Relaxed structures from a DFT study of an adlayer of CH3CH(CH3)O on Si-terminated C49-TiSi2(021) (axes a < c < b)

They can include metastable forms and reference structures, such as a clean host or a free molecule. Learned potentials proposed many of the starting structures, and made any amorphous part.

A slab (C6H14O2Si60Ti30), relaxed in rev-vdW-DF2 with the first 50 atoms held:
112
Lattice="11.7086 0 0 -1.6479 11.592 0 0 0 27.5" pbc="T T F"
Si 1.822 2.099 6
Si 10.859 4.418 6
Si 8.188 6.736 6
Si 5.517 9.055 6
Si 2.845 11.373 6
Si 8.806 2.053 6.371
Si 6.135 4.371 6.371
Si 3.464 6.689 6.371
Si 0.793 9.008 6.371
Si 9.83 11.326 6.371
Ti 7.108 0.096 7.026
Ti 4.437 2.414 7.026
Ti 1.766 4.732 7.026
Ti -0.906 7.051 7.026
Ti 8.132 9.369 7.026
Ti 11.299 2.226 7.299
Ti 8.627 4.544 7.299
Ti 5.956 6.863 7.299
Ti 3.285 9.181 7.299
Ti 0.614 11.499 7.299
Si 9.6 0.269 7.954
Si 6.929 2.587 7.954
Si 4.258 4.906 7.954
Si 1.586 7.224 7.954
Si -1.085 9.543 7.954
Si 4.876 0.222 8.325
Si 2.205 2.541 8.325
Si -0.466 4.859 8.325
Si 8.571 7.177 8.325
Si 5.9 9.496 8.325
Si 0.732 0.844 9.162
Si 9.77 3.162 9.162
Si 7.098 5.481 9.162
Si 4.427 7.799 9.162
Si 1.756 10.117 9.162
Si 7.717 0.797 9.533
Si 5.045 3.115 9.533
Si 2.374 5.434 9.533
Si -0.297 7.752 9.533
Si 8.74 10.07 9.533
Ti 3.347 1.158 10.188
Ti 0.676 3.477 10.188
Ti 9.713 5.795 10.188
Ti 7.042 8.114 10.188
Ti 4.371 10.432 10.188
Ti 10.209 0.97 10.46
Ti 7.538 3.289 10.46
Ti 4.866 5.607 10.46
Ti 2.195 7.926 10.46
Ti -0.476 10.244 10.46
Si 5.848 1.343 11.132
Si 3.163 3.659 11.123
Si 0.508 5.967 11.12
Si 9.545 8.298 11.131
Si 6.871 10.616 11.112
Si 1.134 1.311 11.503
Si 10.174 3.627 11.502
Si 7.472 5.906 11.486
Si 4.829 8.262 11.499
Si 2.125 10.547 11.489
Si 8.7 1.933 12.327
Si 6.019 4.228 12.337
Si 3.357 6.566 12.32
Si 0.665 8.872 12.337
Si 9.726 11.201 12.323
Si 3.896 1.841 12.765
Si 1.237 4.133 12.801
Si 10.321 6.435 12.757
Si 7.601 8.797 12.768
Si 4.969 11.074 12.77
Ti 11.241 2.163 13.303
Ti 8.579 4.458 13.338
Ti 5.88 6.804 13.32
Ti 3.239 9.098 13.325
Ti 0.529 11.438 13.341
Ti 3.765 4.358 13.603
Ti 1.114 6.664 13.603
Ti 7.477 11.311 13.595
Ti 6.434 2.009 13.681
Ti 10.124 8.971 13.684
Si 8.371 6.937 14.172
Si 3.016 11.569 14.198
Si 2.091 2.442 14.358
Si -0.561 4.747 14.372
Si 5.819 9.378 14.365
Si 8.909 2.137 14.644
Si 3.542 6.775 14.643
Si 9.893 11.445 14.636
Si 6.188 4.471 14.653
Si 0.886 9.075 14.652
O 5.539 1.003 15.301
O 9.2 7.934 15.33
H 10.584 7.065 16.596
C 9.619 7.594 16.701
C 5.581 1.105 16.767
H 8.489 5.737 16.779
H 7.468 0.042 16.859
H 3.558 1.881 16.89
H 6.037 2.095 16.938
H -1.167 9.537 16.966
H 3.685 0.112 17.115
H 4.385 10.611 17.134
C 6.472 0.011 17.322
C 4.171 1.079 17.325
C 8.586 6.682 17.335
H 7.602 7.175 17.371
C 9.804 8.89 17.462
H 8.85 9.436 17.532
H 6.583 0.142 18.409
H 4.206 1.213 18.416
H 8.894 6.438 18.362
H 10.165 8.671 18.477

A slab (C9H21O3Si60Ti30), relaxed in rev-vdW-DF2 with the first 50 atoms held:
123
Lattice="11.7086 0 0 -1.6479 11.592 0 0 0 27.5" pbc="T T F"
Si 1.822 2.099 6
Si 10.859 4.418 6
Si 8.188 6.736 6
Si 5.517 9.055 6
Si 2.845 11.373 6
Si 8.806 2.053 6.371
Si 6.135 4.371 6.371
Si 3.464 6.689 6.371
Si 0.793 9.008 6.371
Si 9.83 11.326 6.371
Ti 7.108 0.096 7.026
Ti 4.437 2.414 7.026
Ti 1.766 4.732 7.026
Ti -0.906 7.051 7.026
Ti 8.132 9.369 7.026
Ti 11.299 2.226 7.299
Ti 8.627 4.544 7.299
Ti 5.956 6.863 7.299
Ti 3.285 9.181 7.299
Ti 0.614 11.499 7.299
Si 9.6 0.269 7.954
Si 6.929 2.587 7.954
Si 4.258 4.906 7.954
Si 1.586 7.224 7.954
Si -1.085 9.543 7.954
Si 4.876 0.222 8.325
Si 2.205 2.541 8.325
Si -0.466 4.859 8.325
Si 8.571 7.177 8.325
Si 5.9 9.496 8.325
Si 0.732 0.844 9.162
Si 9.77 3.162 9.162
Si 7.098 5.481 9.162
Si 4.427 7.799 9.162
Si 1.756 10.117 9.162
Si 7.717 0.797 9.533
Si 5.045 3.115 9.533
Si 2.374 5.434 9.533
Si -0.297 7.752 9.533
Si 8.74 10.07 9.533
Ti 3.347 1.158 10.188
Ti 0.676 3.477 10.188
Ti 9.713 5.795 10.188
Ti 7.042 8.114 10.188
Ti 4.371 10.432 10.188
Ti 10.209 0.97 10.46
Ti 7.538 3.289 10.46
Ti 4.866 5.607 10.46
Ti 2.195 7.926 10.46
Ti -0.476 10.244 10.46
Si 5.857 1.34 11.126
Si 3.174 3.668 11.125
Si 0.502 5.975 11.107
Si 9.538 8.296 11.129
Si 6.869 10.611 11.111
Si 1.098 1.266 11.481
Si 10.159 3.619 11.49
Si 7.462 5.902 11.484
Si 4.824 8.25 11.493
Si 2.122 10.538 11.482
Si 8.681 1.92 12.32
Si 6.003 4.22 12.338
Si 3.35 6.547 12.321
Si 0.658 8.859 12.329
Si 9.702 11.173 12.326
Si 10.307 6.433 12.747
Si 3.933 1.834 12.765
Si 1.217 4.161 12.756
Si 7.592 8.787 12.769
Si 4.972 11.062 12.759
Ti 11.221 2.169 13.296
Ti 8.571 4.451 13.32
Ti 5.866 6.791 13.323
Ti 3.236 9.096 13.304
Ti 0.532 11.406 13.339
Ti 1.101 6.664 13.591
Ti 7.469 11.304 13.595
Ti 6.438 1.998 13.686
Ti 3.74 4.335 13.685
Ti 10.115 8.953 13.683
Si 1.977 2.302 14.182
Si 8.357 6.92 14.169
Si 3.026 11.559 14.183
Si -0.585 4.749 14.361
Si 5.805 9.366 14.368
Si 8.921 2.131 14.633
Si 6.212 4.464 14.644
Si 3.522 6.81 14.635
Si 0.883 9.072 14.646
Si 9.885 11.427 14.64
O 9.189 7.916 15.33
O 5.508 0.943 15.367
O 2.823 3.266 15.366
H 1.549 4.568 16.356
H 5.301 11.429 16.369
C 6.068 0.449 16.638
C 2.255 3.762 16.632
H 10.556 7.029 16.6
H 0.664 2.278 16.729
C 9.599 7.574 16.7
H 8.441 5.734 16.785
H 3.12 10.298 16.75
H 7.18 2.292 16.894
H 3.966 5.066 16.904
H -1.154 9.502 16.962
C 1.512 2.639 17.331
C 8.55 6.68 17.336
C 3.387 11.184 17.346
H 7.573 7.189 17.364
H 4.119 0.172 17.544
C 6.498 1.644 17.463
H 2.188 1.792 17.533
C 3.384 4.325 17.47
C 9.804 8.87 17.458
H 8.86 9.431 17.523
H 5.626 2.237 17.773
H 4.06 3.524 17.799
H 1.113 3.003 18.29
H 3.795 10.834 18.307
H 7.025 1.294 18.363
H 2.967 4.82 18.359
H 8.85 6.439 18.367
H 10.158 8.648 18.476

A slab (C9H21O3Si60Ti30), relaxed in rev-vdW-DF2 with the first 50 atoms held:
123
Lattice="11.7086 0 0 -1.6479 11.592 0 0 0 27.5" pbc="T T F"
Si 1.822 2.099 6
Si 10.859 4.418 6
Si 8.188 6.736 6
Si 5.517 9.055 6
Si 2.845 11.373 6
Si 8.806 2.053 6.371
Si 6.135 4.371 6.371
Si 3.464 6.689 6.371
Si 0.793 9.008 6.371
Si 9.83 11.326 6.371
Ti 7.108 0.096 7.026
Ti 4.437 2.414 7.026
Ti 1.766 4.732 7.026
Ti -0.906 7.051 7.026
Ti 8.132 9.369 7.026
Ti 11.299 2.226 7.299
Ti 8.627 4.544 7.299
Ti 5.956 6.863 7.299
Ti 3.285 9.181 7.299
Ti 0.614 11.499 7.299
Si 9.6 0.269 7.954
Si 6.929 2.587 7.954
Si 4.258 4.906 7.954
Si 1.586 7.224 7.954
Si -1.085 9.543 7.954
Si 4.876 0.222 8.325
Si 2.205 2.541 8.325
Si -0.466 4.859 8.325
Si 8.571 7.177 8.325
Si 5.9 9.496 8.325
Si 0.732 0.844 9.162
Si 9.77 3.162 9.162
Si 7.098 5.481 9.162
Si 4.427 7.799 9.162
Si 1.756 10.117 9.162
Si 7.717 0.797 9.533
Si 5.045 3.115 9.533
Si 2.374 5.434 9.533
Si -0.297 7.752 9.533
Si 8.74 10.07 9.533
Ti 3.347 1.158 10.188
Ti 0.676 3.477 10.188
Ti 9.713 5.795 10.188
Ti 7.042 8.114 10.188
Ti 4.371 10.432 10.188
Ti 10.209 0.97 10.46
Ti 7.538 3.289 10.46
Ti 4.866 5.607 10.46
Ti 2.195 7.926 10.46
Ti -0.476 10.244 10.46
Si 5.845 1.339 11.13
Si 3.174 3.656 11.111
Si 0.514 5.975 11.125
Si 9.538 8.307 11.124
Si 6.868 10.613 11.109
Si 1.131 1.296 11.493
Si 10.136 3.584 11.482
Si 7.462 5.902 11.48
Si 4.816 8.258 11.492
Si 2.12 10.537 11.485
Si 8.673 1.905 12.329
Si 6.007 4.217 12.326
Si 3.337 6.558 12.319
Si 0.66 8.856 12.338
Si 9.718 11.188 12.322
Si 3.9 1.832 12.769
Si 1.277 4.108 12.763
Si 10.305 6.468 12.75
Si 7.582 8.796 12.761
Si 4.968 11.063 12.756
Ti 11.25 2.144 13.3
Ti 8.548 4.458 13.34
Ti 5.868 6.802 13.292
Ti 3.226 9.088 13.326
Ti 0.525 11.428 13.324
Ti 3.771 4.348 13.595
Ti 7.471 11.303 13.596
Ti 6.423 1.999 13.683
Ti 1.095 6.636 13.681
Ti 10.107 8.971 13.684
Si 11.04 4.606 14.188
Si 8.336 6.934 14.167
Si 3.016 11.56 14.17
Si 2.112 2.407 14.367
Si 5.796 9.38 14.375
Si 8.902 2.121 14.647
Si 6.184 4.475 14.639
Si 3.576 6.767 14.632
Si 0.866 9.1 14.645
Si 9.894 11.447 14.635
O 5.496 0.964 15.332
O 9.125 7.962 15.328
O 0.161 5.582 15.383
H 1.648 4.487 16.327
H 6.864 0.057 16.589
C 0.763 5.075 16.632
C 5.915 0.614 16.697
H 11.215 3.3 16.737
H 10.259 6.994 16.744
C 9.392 7.674 16.741
H 3.085 10.382 16.788
H 7.96 6.037 16.857
H 1.822 6.95 16.889
H 6.896 2.529 16.953
H -1.102 9.458 16.956
C -0.229 4.176 17.349
H 7.296 7.64 17.287
C 3.212 11.325 17.341
H 3.89 0.254 17.379
C 8.184 6.992 17.358
C 9.743 8.975 17.435
H 8.89 9.67 17.405
C 6.143 1.905 17.456
H 5.206 2.479 17.531
C 1.2 6.257 17.475
H 10.556 4.724 17.597
H 0.339 6.812 17.875
H 0.22 3.809 18.284
H 1.8 5.892 18.322
H 8.382 6.78 18.42
H 3.519 11.076 18.368
H 6.504 1.677 18.47
H 9.998 8.772 18.486

A slab (C9H21O3Si60Ti30), relaxed in rev-vdW-DF2 with the first 50 atoms held:
123
Lattice="11.7086 0 0 -1.6479 11.592 0 0 0 27.5" pbc="T T F"
Si 1.822 2.099 6
Si 10.859 4.418 6
Si 8.188 6.736 6
Si 5.517 9.055 6
Si 2.845 11.373 6
Si 8.806 2.053 6.371
Si 6.135 4.371 6.371
Si 3.464 6.689 6.371
Si 0.793 9.008 6.371
Si 9.83 11.326 6.371
Ti 7.108 0.096 7.026
Ti 4.437 2.414 7.026
Ti 1.766 4.732 7.026
Ti -0.906 7.051 7.026
Ti 8.132 9.369 7.026
Ti 11.299 2.226 7.299
Ti 8.627 4.544 7.299
Ti 5.956 6.863 7.299
Ti 3.285 9.181 7.299
Ti 0.614 11.499 7.299
Si 9.6 0.269 7.954
Si 6.929 2.587 7.954
Si 4.258 4.906 7.954
Si 1.586 7.224 7.954
Si -1.085 9.543 7.954
Si 4.876 0.222 8.325
Si 2.205 2.541 8.325
Si -0.466 4.859 8.325
Si 8.571 7.177 8.325
Si 5.9 9.496 8.325
Si 0.732 0.844 9.162
Si 9.77 3.162 9.162
Si 7.098 5.481 9.162
Si 4.427 7.799 9.162
Si 1.756 10.117 9.162
Si 7.717 0.797 9.533
Si 5.045 3.115 9.533
Si 2.374 5.434 9.533
Si -0.297 7.752 9.533
Si 8.74 10.07 9.533
Ti 3.347 1.158 10.188
Ti 0.676 3.477 10.188
Ti 9.713 5.795 10.188
Ti 7.042 8.114 10.188
Ti 4.371 10.432 10.188
Ti 10.209 0.97 10.46
Ti 7.538 3.289 10.46
Ti 4.866 5.607 10.46
Ti 2.195 7.926 10.46
Ti -0.476 10.244 10.46
Si 5.846 1.337 11.111
Si 3.185 3.658 11.126
Si 0.503 5.987 11.125
Si 9.539 8.293 11.107
Si 6.867 10.614 11.129
Si 1.098 1.264 11.482
Si 10.135 3.584 11.481
Si 7.487 5.937 11.49
Si 4.791 8.22 11.484
Si 2.153 10.569 11.494
Si 8.678 1.9 12.327
Si 6.01 4.239 12.32
Si 3.332 6.538 12.339
Si 0.679 8.866 12.321
Si 9.695 11.178 12.329
Si 7.636 8.752 12.747
Si 3.948 1.788 12.76
Si 1.262 4.152 12.765
Si 10.255 6.479 12.756
Si 4.92 11.105 12.77
Ti 11.216 2.133 13.339
Ti 8.549 4.487 13.296
Ti 5.9 6.77 13.32
Ti 3.195 9.109 13.324
Ti 0.564 11.414 13.304
Ti 6.445 2.03 13.596
Ti 10.138 8.983 13.589
Ti 3.767 4.317 13.686
Ti 1.069 6.653 13.685
Ti 7.443 11.272 13.683
Si 2.001 2.285 14.183
Si 11.015 4.622 14.182
Si 5.685 9.238 14.17
Si 4.781 0.091 14.369
Si 8.453 7.068 14.36
Si 8.861 2.154 14.641
Si 6.25 4.45 14.633
Si 3.541 6.782 14.645
Si 0.85 9.127 14.635
Si 9.919 11.391 14.646
O 6.52 10.234 15.33
O 2.834 3.262 15.366
O 0.15 5.587 15.366
H 10.597 6.905 16.35
H 4.258 2.145 16.379
C 3.384 2.771 16.642
C -0.42 6.089 16.629
H 7.908 9.352 16.583
H 9.68 4.626 16.711
C 6.946 9.886 16.694
H 2.065 1.042 16.765
H 5.809 8.033 16.776
H 4.52 4.601 16.89
H 1.305 7.373 16.914
H 9.533 0.229 16.962
C 10.525 4.976 17.323
C 5.913 8.976 17.333
C 2.337 1.933 17.352
H 4.931 9.473 17.374
H 7.843 0.14 17.532
H 1.427 2.526 17.535
C 3.827 3.965 17.46
H -0.521 4.122 17.533
C 0.711 6.636 17.474
C 7.144 11.179 17.459
H 2.962 4.571 17.762
H 1.377 5.827 17.806
H 2.733 1.59 18.32
H 10.12 5.348 18.276
H 4.345 3.615 18.365
H 0.294 7.135 18.363
H 6.226 8.73 18.359
H 7.506 10.955 18.474

A slab (C9H21O3Si60Ti30), relaxed in rev-vdW-DF2 with the first 50 atoms held:
123
Lattice="11.7086 0 0 -1.6479 11.592 0 0 0 27.5" pbc="T T F"
Si 1.822 2.099 6
Si 10.859 4.418 6
Si 8.188 6.736 6
Si 5.517 9.055 6
Si 2.845 11.373 6
Si 8.806 2.053 6.371
Si 6.135 4.371 6.371
Si 3.464 6.689 6.371
Si 0.793 9.008 6.371
Si 9.83 11.326 6.371
Ti 7.108 0.096 7.026
Ti 4.437 2.414 7.026
Ti 1.766 4.732 7.026
Ti -0.906 7.051 7.026
Ti 8.132 9.369 7.026
Ti 11.299 2.226 7.299
Ti 8.627 4.544 7.299
Ti 5.956 6.863 7.299
Ti 3.285 9.181 7.299
Ti 0.614 11.499 7.299
Si 9.6 0.269 7.954
Si 6.929 2.587 7.954
Si 4.258 4.906 7.954
Si 1.586 7.224 7.954
Si -1.085 9.543 7.954
Si 4.876 0.222 8.325
Si 2.205 2.541 8.325
Si -0.466 4.859 8.325
Si 8.571 7.177 8.325
Si 5.9 9.496 8.325
Si 0.732 0.844 9.162
Si 9.77 3.162 9.162
Si 7.098 5.481 9.162
Si 4.427 7.799 9.162
Si 1.756 10.117 9.162
Si 7.717 0.797 9.533
Si 5.045 3.115 9.533
Si 2.374 5.434 9.533
Si -0.297 7.752 9.533
Si 8.74 10.07 9.533
Ti 3.347 1.158 10.188
Ti 0.676 3.477 10.188
Ti 9.713 5.795 10.188
Ti 7.042 8.114 10.188
Ti 4.371 10.432 10.188
Ti 10.209 0.97 10.46
Ti 7.538 3.289 10.46
Ti 4.866 5.607 10.46
Ti 2.195 7.926 10.46
Ti -0.476 10.244 10.46
Si 5.856 1.339 11.124
Si 3.172 3.67 11.125
Si 0.5 5.977 11.113
Si 9.543 8.291 11.13
Si 6.868 10.611 11.107
Si 1.095 1.264 11.48
Si 10.16 3.622 11.495
Si 7.464 5.899 11.485
Si 4.825 8.25 11.49
Si 2.123 10.54 11.481
Si 8.68 1.92 12.318
Si 6.003 4.218 12.339
Si 3.353 6.551 12.322
Si 0.661 8.861 12.327
Si 9.701 11.171 12.329
Si 7.592 8.791 12.747
Si 3.939 1.831 12.75
Si 1.214 4.159 12.765
Si 10.305 6.428 12.779
Si 4.971 11.066 12.758
Ti 11.212 2.161 13.298
Ti 8.566 4.445 13.329
Ti 5.873 6.795 13.32
Ti 3.24 9.099 13.295
Ti 0.536 11.412 13.34
Ti 1.107 6.669 13.6
Ti 7.463 11.301 13.59
Ti 6.436 1.995 13.681
Ti 3.744 4.336 13.685
Ti 10.115 8.957 13.683
Si 1.972 2.298 14.168
Si 8.347 6.932 14.171
Si 3.026 11.557 14.187
Si -0.568 4.742 14.384
Si 5.807 9.362 14.358
Si 8.916 2.126 14.631
Si 6.214 4.458 14.646
Si 3.532 6.813 14.635
Si 0.889 9.08 14.641
Si 9.875 11.428 14.645
O 2.761 3.325 15.328
O 9.216 7.896 15.332
O 5.504 0.94 15.382
H 5.347 11.438 16.321
C 6.108 0.43 16.63
H 8.157 9.152 16.586
H 3.919 2.376 16.738
C 3.038 3.038 16.74
C 8.814 8.269 16.696
H 3.207 10.245 16.731
H 7.127 6.897 16.774
H 1.64 1.372 16.854
H 7.165 2.307 16.89
H 4.218 4.843 16.959
H -1.1 9.453 16.964
H 0.945 2.959 17.293
C 8.048 7.123 17.333
C 3.472 11.119 17.346
C 1.846 2.329 17.358
C 3.364 4.343 17.437
H 2.498 5.022 17.409
H 8.671 6.216 17.372
C 6.545 1.611 17.475
H -0.968 7.766 17.54
C 10.069 8.635 17.463
H 4.196 0.073 17.597
H 5.683 2.163 17.878
H 7.148 1.245 18.32
H 3.923 10.751 18.279
H 2.053 2.117 18.418
H 7.763 7.398 18.359
H 3.623 4.142 18.487
H 9.797 8.967 18.476

A slab (C12H28O4Si60Ti30), relaxed in rev-vdW-DF2 with the first 50 atoms held:
134
Lattice="11.7086 0 0 -1.6479 11.592 0 0 0 27.5" pbc="T T F"
Si 1.822 2.099 6
Si 10.859 4.418 6
Si 8.188 6.736 6
Si 5.517 9.055 6
Si 2.845 11.373 6
Si 8.806 2.053 6.371
Si 6.135 4.371 6.371
Si 3.464 6.689 6.371
Si 0.793 9.008 6.371
Si 9.83 11.326 6.371
Ti 7.108 0.096 7.026
Ti 4.437 2.414 7.026
Ti 1.766 4.732 7.026
Ti -0.906 7.051 7.026
Ti 8.132 9.369 7.026
Ti 11.299 2.226 7.299
Ti 8.627 4.544 7.299
Ti 5.956 6.863 7.299
Ti 3.285 9.181 7.299
Ti 0.614 11.499 7.299
Si 9.6 0.269 7.954
Si 6.929 2.587 7.954
Si 4.258 4.906 7.954
Si 1.586 7.224 7.954
Si -1.085 9.543 7.954
Si 4.876 0.222 8.325
Si 2.205 2.541 8.325
Si -0.466 4.859 8.325
Si 8.571 7.177 8.325
Si 5.9 9.496 8.325
Si 0.732 0.844 9.162
Si 9.77 3.162 9.162
Si 7.098 5.481 9.162
Si 4.427 7.799 9.162
Si 1.756 10.117 9.162
Si 7.717 0.797 9.533
Si 5.045 3.115 9.533
Si 2.374 5.434 9.533
Si -0.297 7.752 9.533
Si 8.74 10.07 9.533
Ti 3.347 1.158 10.188
Ti 0.676 3.477 10.188
Ti 9.713 5.795 10.188
Ti 7.042 8.114 10.188
Ti 4.371 10.432 10.188
Ti 10.209 0.97 10.46
Ti 7.538 3.289 10.46
Ti 4.866 5.607 10.46
Ti 2.195 7.926 10.46
Ti -0.476 10.244 10.46
Si 5.86 1.333 11.126
Si 3.186 3.671 11.115
Si 0.495 5.992 11.125
Si 9.522 8.297 11.125
Si 6.875 10.595 11.123
Si 1.095 1.259 11.472
Si 10.111 3.59 11.469
Si 7.486 5.93 11.495
Si 4.818 8.247 11.495
Si 2.131 10.517 11.472
Si 8.655 1.881 12.319
Si 6.009 4.224 12.325
Si 3.338 6.548 12.33
Si 0.645 8.835 12.322
Si 9.716 11.194 12.37
Si 3.955 1.836 12.745
Si 1.261 4.172 12.741
Si 10.241 6.492 12.767
Si 7.576 8.73 12.762
Si 4.988 11.053 12.763
Ti 11.2 2.191 13.287
Ti 8.539 4.468 13.319
Ti 5.874 6.768 13.297
Ti 3.224 9.084 13.32
Ti 0.598 11.407 13.3
Ti 10.07 9.009 13.629
Ti 7.502 11.236 13.628
Ti 6.439 2.001 13.681
Ti 3.756 4.333 13.675
Ti 1.076 6.652 13.686
Si 1.983 2.303 14.166
Si 11.018 4.636 14.159
Si 3.048 11.556 14.161
Si 8.417 7.032 14.345
Si 5.773 9.325 14.348
Si 8.934 2.085 14.619
Si 6.234 4.467 14.628
Si 3.552 6.802 14.637
Si 0.81 9.134 14.625
Si 0.146 0.176 14.73
O 9.053 10.431 15.176
O 5.491 0.921 15.389
O 2.755 3.323 15.352
O 0.144 5.544 15.39
H 10.533 6.873 16.262
H 5.244 11.316 16.329
H 8.04 9.246 16.489
C 6.047 0.368 16.634
H 3.951 2.175 16.572
H 9.564 4.637 16.621
C -0.502 6.066 16.602
C 8.75 10.084 16.589
H 8.879 0.031 16.716
C 3.165 2.933 16.703
H -1.186 8.845 16.741
H 3.042 10.26 16.712
H 1.593 1.443 16.916
H 7.221 2.17 16.917
H 4.615 4.537 16.888
H 1.234 7.314 16.963
C 10.378 4.985 17.275
C 10.006 9.631 17.306
C 3.357 11.107 17.34
C 8.092 11.256 17.288
H 10.447 0.5 17.419
C 1.977 2.334 17.437
C 3.727 4.151 17.409
H -0.999 10.469 17.448
C 6.547 1.516 17.491
H 1.163 3.07 17.514
H 2.977 4.951 17.454
C 0.575 6.623 17.511
H 4.115 0.108 17.603
H 11.001 4.121 17.551
H 5.715 2.124 17.876
H 1.185 5.812 17.934
H 9.922 5.395 18.189
H 0.11 7.173 18.343
H 9.735 9.233 18.296
H 3.79 10.698 18.266
H 7.743 10.936 18.283
H 7.105 1.114 18.351
H 4.018 3.88 18.436
H 2.278 2.035 18.453

A slab (C12H28O4Si60Ti30), relaxed in rev-vdW-DF2 with the first 50 atoms held:
134
Lattice="11.7086 0 0 -1.6479 11.592 0 0 0 27.5" pbc="T T F"
Si 1.822 2.099 6
Si 10.859 4.418 6
Si 8.188 6.736 6
Si 5.517 9.055 6
Si 2.845 11.373 6
Si 8.806 2.053 6.371
Si 6.135 4.371 6.371
Si 3.464 6.689 6.371
Si 0.793 9.008 6.371
Si 9.83 11.326 6.371
Ti 7.108 0.096 7.026
Ti 4.437 2.414 7.026
Ti 1.766 4.732 7.026
Ti -0.906 7.051 7.026
Ti 8.132 9.369 7.026
Ti 11.299 2.226 7.299
Ti 8.627 4.544 7.299
Ti 5.956 6.863 7.299
Ti 3.285 9.181 7.299
Ti 0.614 11.499 7.299
Si 9.6 0.269 7.954
Si 6.929 2.587 7.954
Si 4.258 4.906 7.954
Si 1.586 7.224 7.954
Si -1.085 9.543 7.954
Si 4.876 0.222 8.325
Si 2.205 2.541 8.325
Si -0.466 4.859 8.325
Si 8.571 7.177 8.325
Si 5.9 9.496 8.325
Si 0.732 0.844 9.162
Si 9.77 3.162 9.162
Si 7.098 5.481 9.162
Si 4.427 7.799 9.162
Si 1.756 10.117 9.162
Si 7.717 0.797 9.533
Si 5.045 3.115 9.533
Si 2.374 5.434 9.533
Si -0.297 7.752 9.533
Si 8.74 10.07 9.533
Ti 3.347 1.158 10.188
Ti 0.676 3.477 10.188
Ti 9.713 5.795 10.188
Ti 7.042 8.114 10.188
Ti 4.371 10.432 10.188
Ti 10.209 0.97 10.46
Ti 7.538 3.289 10.46
Ti 4.866 5.607 10.46
Ti 2.195 7.926 10.46
Ti -0.476 10.244 10.46
Si 5.854 1.343 11.126
Si 3.172 3.674 11.123
Si 0.508 5.977 11.107
Si 9.539 8.296 11.13
Si 6.868 10.609 11.112
Si 1.099 1.265 11.482
Si 10.158 3.62 11.493
Si 7.461 5.898 11.486
Si 4.823 8.248 11.495
Si 2.12 10.534 11.484
Si 8.678 1.917 12.319
Si 5.998 4.216 12.339
Si 3.366 6.561 12.339
Si 0.655 8.851 12.326
Si 9.7 11.172 12.329
Si 3.926 1.838 12.771
Si 1.214 4.159 12.761
Si 10.313 6.433 12.751
Si 7.591 8.787 12.775
Si 4.968 11.066 12.754
Ti 11.219 2.162 13.288
Ti 8.565 4.449 13.328
Ti 5.87 6.791 13.309
Ti 3.236 9.091 13.295
Ti 0.526 11.399 13.34
Ti 1.127 6.654 13.59
Ti 7.46 11.297 13.603
Ti 6.433 2 13.694
Ti 3.719 4.364 13.679
Ti 10.117 8.95 13.683
Si 1.976 2.303 14.186
Si 8.363 6.922 14.166
Si 3.018 11.556 14.165
Si -0.581 4.759 14.361
Si 5.777 9.362 14.355
Si 8.923 2.127 14.628
Si 6.183 4.472 14.647
Si 0.893 9.053 14.642
Si 9.876 11.426 14.643
Si 3.486 6.729 14.792
O 9.19 7.91 15.337
O 5.486 0.941 15.355
O 2.796 3.256 15.382
H 1.767 4.723 16.412
O 3.856 6.96 16.416
H 10.62 7.022 16.537
H 0.36 2.691 16.57
H 3.399 8.975 16.553
H 4.829 11.189 16.586
C 5.822 0.481 16.711
C 2.257 3.763 16.657
C 9.652 7.536 16.683
H 8.562 5.655 16.75
H 7.519 1.81 16.927
H 2.34 10.902 16.868
H -1.153 9.486 16.967
H 4.197 4.614 17.122
C 1.235 2.797 17.23
C 3.574 8.111 17.226
C 8.653 6.59 17.324
C 4.532 0.094 17.417
C 6.572 1.58 17.434
H 1.676 1.801 17.391
H 7.659 7.06 17.395
H 1.466 7.625 17.383
H 5.667 8.614 17.448
H 3.87 0.967 17.504
H 5.969 2.498 17.483
C 9.845 8.816 17.473
C 3.423 3.997 17.597
H 8.887 9.345 17.589
H 3.859 3.042 17.92
C 2.316 7.851 18.046
C 4.798 8.39 18.085
H 0.881 3.18 18.2
H 8.992 6.333 18.339
H 3.106 11.309 18.427
H 6.801 1.25 18.459
H 3.067 4.534 18.49
H 10.245 8.576 18.47
H 2.471 6.992 18.718
H 5.033 7.51 18.704
H 2.057 8.73 18.656
H 4.623 9.249 18.752
